Relaxed structures from a DFT study of the aqueous cleavage of the In-Sb bond of InCl2(H2O)-SbH2 (a cluster model of InSb) by water; 3 further explicit waters, hydrolysis

They can include metastable forms and fragments. Learned potentials proposed many of the starting structures.

The reactants' complex (2 Cl, 12 H, 1 In, 5 O and 1 Sb atoms, singlet), relaxed in B3LYP-D4 in a continuum of water:
21
pbc="F F F"
O -0.205 0.88 1.445
In -2.245 0.695 0.567
Cl -2.027 -1.598 -0.402
Cl -3.372 0.195 2.689
Sb -2.829 2.821 -1.133
O 2.414 -2.048 0.171
O 0.844 -1.404 2.305
O 0.809 -0.875 -1.745
O 1.124 1.682 -0.748
H 1.411 -1.714 1.552
H 0.386 1.198 0.705
H -1.576 2.287 -2.185
H -1.714 3.793 -0.255
H 1.89 -1.699 -0.587
H 2.509 -2.997 -0.002
H 0.138 -2.065 2.378
H 0.184 0.016 1.778
H 0.876 -1.093 -2.688
H -0.098 -1.131 -1.478
H 1.049 0.82 -1.221
H 0.432 2.237 -1.145

The products' complex (2 Cl, 12 H, 1 In, 5 O and 1 Sb atoms, singlet), relaxed in B3LYP-D4 in a continuum of water:
21
pbc="F F F"
O 0.528 -0.479 -0.798
In -1.09 -0.563 0.513
Cl -1.277 0.027 2.841
Cl -3.09 -1.378 -0.564
Sb 1.894 2.14 1.528
O -0.343 1.52 -2.402
O -0.368 -2.665 1.101
O 1.127 -3.08 -1.069
O -1.629 1.618 -0.049
H 1.26 -0.018 -0.352
H 0.989 -2.094 -1.124
H 2.976 3.469 1.387
H 0.532 3.189 1.513
H 0.137 -3.038 0.324
H 1.974 2.192 3.243
H -1.065 -3.304 1.319
H 0.054 0.714 -1.974
H -1.162 2.258 0.516
H 0.681 -3.447 -1.847
H -0.875 1.186 -3.141
H -1.253 1.752 -0.964

An intermediate (2 Cl, 12 H, 1 In, 5 O and 1 Sb atoms, singlet), relaxed in B3LYP-D4 in a continuum of water:
21
pbc="F F F"
O -1.744 0.273 2.084
In -1.134 -0.418 -0.012
Cl -3.146 0.599 -1.071
Cl -2.113 -2.637 0.519
Sb 0.122 -1.427 -2.559
O -0.093 2.35 2.261
O 0.775 -1.205 1.08
O 2.512 0.359 -0.252
O 0.059 1.348 -0.177
H -1.579 -0.391 2.773
H -1.19 1.071 2.326
H 1.463 -2.46 -2.453
H -0.762 -2.32 -3.699
H 1.563 -0.787 0.635
H 0.793 -0.293 -3.627
H 0.888 -2.165 0.988
H 0.028 2.123 1.292
H -0.279 1.903 -0.896
H 2.716 0.01 -1.133
H -0.52 3.22 2.277
H 1.645 0.85 -0.357

A reactant or product on its own (2 Cl, 4 H, 1 In, 1 O and 1 Sb atoms, singlet), relaxed in B3LYP-D4 in a continuum of water:
9
pbc="F F F"
O 0.27 -1.469 0.713
In 0.158 0.838 0.497
Cl -1.489 1.176 2.293
Cl 2.294 1.158 1.666
Sb -0.308 1.463 -2.175
H 0.198 -1.806 1.624
H -0.432 -1.922 0.213
H -1.553 0.276 -2.203
H 0.862 0.286 -2.627
